Relaxed surfaces of LaCo4Ru (Cmmm)

Miller indices refer to the conventional cell with roughly a = 5.0 Å, b = 9.2 Å, c = 3.9 Å. A slab's termination, or an adsorbate's site, needn't be the most stable one. Unless it was free, the lattice is the bulk crystal's, which may come from another functional.

A (010) slab (12 Co, 3 La and 3 Ru atoms, net moment 19.8 μB), relaxed in PBEsol with the first 6 atoms held:
18
Lattice="3.9553 0 0 0 4.8601 0 0 0 27.4361" pbc="T T F"
Ru 1.978 0 12.315
La 0 2.43 12.315
Co 0 0 14.005
Co 1.978 1.215 14.563
Co 1.978 3.645 14.563
Co 0 2.43 15.121
La 0 0 7.712
Ru 1.978 2.43 7.995
Co 0 2.43 9.472
Co 1.978 1.18 10.056
Co 1.978 3.68 10.056
Co 0 0 10.529
La 0 0 16.83
Ru 1.978 2.43 16.8
Co 0 2.43 18.74
Co 1.978 1.2 18.996
Co 1.978 3.66 18.996
Co 0 0 19.554

A (110) slab (24 Co, 6 La and 6 Ru atoms, net moment 36.3 μB), relaxed in PBEsol:
36
Lattice="6.4619 0 0 1.6198 6.2556 0 0 0 28.4661" pbc="T T F"
La 1.683 1.279 8.007
Co 5.001 1.315 8.093
Co 3.938 3.067 9.214
Co 7.607 5.846 9.332
Ru 3.687 0.597 9.899
Ru 1.608 3.498 9.907
Co 5.986 2.065 9.954
Co 3.415 5.22 9.951
Co 5.707 4.414 10.117
Co 1.495 1.159 10.952
La 7.563 5.876 12.033
La 3.712 2.862 12.087
Co 6.819 2.911 12.074
Co 4.485 5.834 12.08
Co 1.616 1.252 13.347
Co 5.728 4.43 13.685
Co 3.708 0.466 14.233
Ru 5.78 1.973 14.233
Co 1.39 3.48 14.233
Ru 3.359 5.101 14.233
Co 7.452 5.771 14.781
Co 3.481 2.693 15.119
Co 4.74 1.035 16.392
La 1.385 1.083 16.379
La 5.616 4.325 16.433
Co 2.233 4.367 16.386
Co 3.603 2.787 17.514
Co 7.472 5.787 18.349
Co 5.573 1.88 18.512
Co 3.302 4.981 18.515
Ru 3.49 0.448 18.559
Ru 1.411 3.348 18.567
Co 5.572 4.355 19.134
Co 1.16 0.878 19.252
Co 6.559 2.631 20.373
La 3.415 2.667 20.46

A (130) slab (20 Co, 5 La and 5 Ru atoms, net moment 31.5 μB), relaxed in PBEsol with the first 8 atoms held:
30
Lattice="3.9553 0 0 0 8.5646 0 0 0 28.3942" pbc="T T F"
Ru 1.978 1.778 12.922
Co 1.978 6.06 12.922
Co 0 6.801 14.034
La 0 3.846 14.197
Co 1.978 8.128 14.197
Co 0 0.891 14.36
Co 1.978 1.632 15.472
Ru 1.978 5.914 15.472
Ru 1.978 1.818 8.054
La 0 4.089 8.904
Co 0 1.027 9.116
Co 1.978 8.273 9.192
Co 0 7.092 9.305
Ru 1.978 6.095 10.331
Co 1.978 1.969 10.372
Co 0 2.748 11.393
Co 1.978 3.998 11.642
Co 0 5.316 11.697
La 0 8.333 11.689
Co 0 2.351 16.649
La 0 7.977 16.726
Co 1.978 3.678 16.761
Co 0 4.936 16.959
Co 1.978 5.697 18.004
Ru 1.978 1.559 18.086
Co 0 6.476 18.981
Co 1.978 7.682 19.189
Co 0 0.414 19.43
La 0 3.499 19.366
Co 1.978 1.029 20.389

A (201) slab (40 Co, 10 La and 10 Ru atoms, net moment 62.3 μB), relaxed in PBEsol:
60
Lattice="6.4619 0 0 0.4157 12.9171 0 0 0 25.9925" pbc="T T F"
Ru 0.272 0.221 7.969
La 5.048 11.292 8.501
La 4.985 4.634 8.783
Co 1.707 4.531 8.933
Co 4.819 8.013 8.88
Co 2.505 0.461 9.018
Co 4.845 1.317 8.978
Co 0.613 2.358 9.048
Co 2.806 6.614 8.987
Co 1.7 11.262 8.987
Co 0.424 9.174 9.085
Ru 2.869 9.135 9.626
Ru 2.953 2.72 9.866
Co 3.296 11.309 10.697
Co 4.081 7.065 10.832
Co 5.182 9.279 10.837
Co 5.204 2.547 10.912
Co 0.73 3.82 10.9
Co 2.801 5.059 10.922
La 0.82 7.099 10.874
Co 3.858 0.535 10.968
Co 0.926 10.329 11.008
La 0.685 0.512 11.111
Ru 5.145 4.961 11.815
Ru 5.396 11.479 12.013
Co 5.221 7.4 12.797
Co 1.103 4.929 12.931
La 3.014 2.919 12.996
Co 6.245 2.919 12.996
Co 3.14 6.231 12.981
La 3.222 9.377 12.996
Co 6.453 9.377 12.996
Co 3.304 12.524 13.011
Co 4.925 0.909 13.061
Co 1.223 11.355 13.195
Ru 1.048 7.276 13.98
Ru 0.883 0.876 14.178
La 5.343 5.326 14.881
Co 2.17 5.303 15.025
Co 5.519 8.426 14.984
Co 3.227 0.779 15.071
Co 5.299 2.018 15.092
Co 0.825 3.291 15.08
La 5.625 11.656 15.119
Co 1.262 9.476 15.156
Co 2.363 11.69 15.16
Co 3.148 7.446 15.296
Ru 3.076 3.118 16.127
Ru 3.576 9.62 16.367
Co 5.416 3.48 16.945
Co 6.02 9.581 16.907
Co 1.183 4.521 17.014
Co 3.524 5.377 16.975
Co 4.744 7.493 17.005
Co 3.639 12.141 17.006
Co 4.322 1.307 17.06
Co 1.625 10.742 17.113
La 1.044 1.204 17.209
La 1.397 7.463 17.491
Ru 5.757 5.617 18.023

A (131) slab (40 Co, 10 La and 10 Ru atoms, net moment 63 μB), relaxed in PBEsol:
60
Lattice="8.5646 0 0 -0.2909 9.413 0 0 0 26.3585" pbc="T T F"
Co 0.167 0.336 8.134
La 4.481 2.139 8.684
La -0.043 6.64 8.731
Co 5.408 6.635 8.822
Co 6.422 8.925 8.945
Co 2.218 4.258 9.034
Ru 2.02 8.895 8.951
Co 1.674 1.88 9.087
Co 7.289 1.892 9.071
Ru 6.523 4.486 9.132
Co 2.975 6.499 9.083
Co 4.257 8.364 9.821
Co 0.155 3.576 9.872
Co 5.793 0.68 10.784
Co 3.236 0.62 10.934
Co 1.393 5.377 10.881
Ru 6.511 7.543 10.957
Co 2.156 7.637 11.015
La 0.223 0.601 11.09
Co 6.616 2.911 11.067
Ru 2.414 3.009 11.116
La 4.418 5.33 11.116
Co 7.449 5.158 11.218
Co 4.578 2.233 12.073
Co 0.122 6.952 12.066
Co 1.428 8.691 13.01
Co 5.928 3.983 13.067
La 4.405 8.616 13.092
Co 2.505 1.53 13.179
Ru 6.787 1.53 13.179
Ru 2.359 6.236 13.179
Co 6.642 6.236 13.179
Co 3.29 3.781 13.348
La 0.314 3.856 13.266
Co 7.355 8.49 13.291
Co 0.432 0.827 14.286
Co 4.597 5.52 14.293
Co 5.834 7.314 15.141
Ru 2.595 0.051 15.242
La 0.301 7.142 15.243
Co 6.958 0.148 15.292
La 4.786 2.459 15.269
Co 2.563 4.835 15.343
Co 1.773 2.44 15.424
Ru 6.773 4.929 15.402
Co 3.325 7.096 15.478
Co 7.781 2.379 15.574
Co 0.461 4.108 16.537
Co 4.563 8.896 16.486
Ru 6.76 7.987 17.227
Co 3.335 1.18 17.272
Co 6.285 1.168 17.287
Co 1.743 5.973 17.275
Co 2.501 8.215 17.324
Co 6.862 3.547 17.414
Ru 2.698 3.578 17.407
Co 7.876 5.838 17.536
La 4.761 5.832 17.627
La 0.528 0.921 17.675
Co 4.843 2.724 18.224

A (011) slab (48 Co, 12 La and 12 Ru atoms, net moment 75.3 μB), relaxed in PBEsol with the first 28 atoms held:
72
Lattice="9.7201 0 0 0 9.8219 0 0 0 26.5012" pbc="T T F"
La 2.43 2.522 11.44
La 7.29 2.522 11.44
Ru 2.43 7.433 11.44
Ru 7.29 7.433 11.44
Co 0 4.068 12.121
Co 4.86 4.068 12.121
Co 1.215 9.49 12.346
Co 3.645 9.49 12.346
Co 6.075 9.49 12.346
Co 8.505 9.49 12.346
Co 2.43 5.09 12.57
Co 7.29 5.09 12.57
Ru 0 1.725 13.251
Ru 4.86 1.725 13.251
La 0 6.636 13.251
La 4.86 6.636 13.251
Co 2.43 8.183 13.931
Co 7.29 8.183 13.931
Co 1.215 3.783 14.156
Co 3.645 3.783 14.156
Co 6.075 3.783 14.156
Co 8.505 3.783 14.156
Co 0 9.205 14.38
Co 4.86 9.205 14.38
La 2.43 0.929 15.061
La 7.29 0.929 15.061
Ru 2.43 5.84 15.061
Ru 7.29 5.84 15.061
La 2.43 3.65 7.865
Ru 2.43 8.884 8.268
Co 0.316 5.45 8.528
Co 4.544 5.45 8.528
Co 1.186 1.227 8.776
Co 3.674 1.227 8.776
Co 6.121 1.506 8.81
Co 8.459 1.506 8.81
Co 2.43 6.601 8.886
Co 7.29 3.866 8.975
La 5.006 8.152 9.546
La 9.575 8.152 9.546
Ru 4.885 3.338 9.627
Ru 9.695 3.338 9.627
Co 7.29 0.063 10.308
Co 6.118 5.384 10.449
Co 8.463 5.384 10.449
Co 2.43 9.73 10.385
Co 1.235 5.39 10.554
Co 3.625 5.39 10.554
Co 0.004 0.903 10.73
Co 4.856 0.903 10.73
Co 0.004 2.548 15.771
Co 4.856 2.548 15.771
Co 1.235 7.882 15.947
Co 3.625 7.882 15.947
Co 2.43 3.543 16.116
Co 6.118 7.889 16.052
Co 8.463 7.889 16.052
Co 7.29 3.388 16.193
Ru 4.885 0.112 16.874
Ru 9.695 0.112 16.874
La 5.006 5.121 16.955
La 9.575 5.121 16.955
Co 7.29 9.407 17.526
Co 2.43 6.671 17.615
Co 6.121 1.945 17.691
Co 8.459 1.945 17.691
Co 1.186 2.224 17.725
Co 3.674 2.224 17.725
Co 0.316 7.822 17.973
Co 4.544 7.822 17.973
Ru 2.43 4.389 18.233
La 2.43 9.623 18.636

A (100) slab (20 Co, 5 La and 5 Ru atoms, net moment 30.9 μB), relaxed in PBEsol:
30
Lattice="3.9553 0 0 0 8.9903 0 0 0 27.7902" pbc="T T F"
Co 1.978 2.002 8.005
Co 0 1.463 9.043
La 0 4.48 8.991
Ru 1.978 8.896 9.107
Co 0 7.536 9.308
Co 1.978 2.298 10.246
Co 1.978 6.73 10.235
Co 0 2.872 11.406
Ru 1.978 4.537 11.354
Co 0 6.178 11.42
La 0 0.061 11.579
Co 1.978 2.339 12.694
Co 1.978 6.734 12.69
Ru 1.978 0.041 13.895
Co 0 1.801 13.895
La 0 4.529 13.895
Co 0 7.258 13.895
Co 1.978 2.339 15.097
Co 1.978 6.734 15.101
La 0 0.061 16.211
Co 0 2.872 16.384
Ru 1.978 4.537 16.436
Co 0 6.178 16.37
Co 1.978 2.298 17.544
Co 1.978 6.73 17.555
Co 0 7.536 18.482
Co 0 1.463 18.747
Ru 1.978 8.896 18.684
La 0 4.48 18.799
Co 1.978 2.002 19.785

A (221) slab (48 Co, 12 La and 12 Ru atoms, net moment 74.8 μB), relaxed in PBEsol with the first 26 atoms held:
72
Lattice="9.2843 0 0 -2.5441 9.8982 0 0 0 26.9235" pbc="T T F"
La 6.74 1.732 11.581
La 5.468 6.682 11.581
Co 2.098 0.198 12.288
Co 0.826 5.147 12.288
Ru 3.783 2.166 12.521
Co 3.147 4.64 12.521
Co 7.789 4.64 12.521
Ru 2.511 7.115 12.521
Co 1.875 9.589 12.521
Co 6.517 9.589 12.521
Co 5.468 4.133 12.755
Co 4.196 9.082 12.755
La 0.826 2.599 13.462
La -0.446 7.548 13.462
Co 5.468 1.064 14.169
Co 4.196 6.013 14.169
Co 3.147 0.557 14.402
Co 7.789 0.557 14.402
Ru 7.153 3.032 14.402
Co 1.875 5.506 14.402
Co 6.517 5.506 14.402
Ru 5.881 7.981 14.402
Co 0.826 0.05 14.636
Co -0.446 4.999 14.636
La 4.196 3.465 15.342
La 2.924 8.414 15.342
La 6.494 9.771 7.88
Co 2.086 8.469 8.716
Co 5.641 2.858 8.809
Co 3.247 3.456 8.762
Ru 4.977 5.337 8.761
Ru 6.498 0.403 8.852
Co 0.981 2.77 8.87
Co 4.4 7.73 8.861
Co -0.302 7.872 8.877
Co 7.909 2.451 9.116
Co 6.72 7.034 9.182
La 2.084 5.834 9.526
La 3.459 0.895 9.598
Co 6.881 4.497 9.98
Co 5.476 9.192 10.451
Ru 0.409 1.245 10.582
Co -0.214 3.8 10.626
Ru -0.718 6.214 10.632
Co -1.508 8.728 10.602
Co 4.496 3.811 10.668
Co 3.157 8.679 10.697
Co 2.109 3.273 10.898
Co 0.822 8.273 10.877
Co -0.442 1.873 16.046
Co -1.729 6.873 16.026
Co 6.507 1.467 16.227
Co 1.888 1.418 16.322
Ru 1.098 3.932 16.291
Co 0.594 6.346 16.298
Co 5.168 6.335 16.256
Ru -0.029 8.901 16.342
Co 4.189 0.955 16.473
Co 2.783 5.65 16.943
La 6.206 9.252 17.325
La 7.581 4.313 17.397
Co 2.944 3.113 17.741
Co 1.756 7.695 17.808
Co 0.682 2.275 18.047
Co 5.264 2.416 18.063
Co 4.023 7.289 18.115
Co -0.602 7.376 18.053
Ru 3.167 9.743 18.071
Co 7.578 1.678 18.208
Ru 4.687 4.81 18.162
Co 6.417 6.69 18.161
La 3.17 0.375 19.043
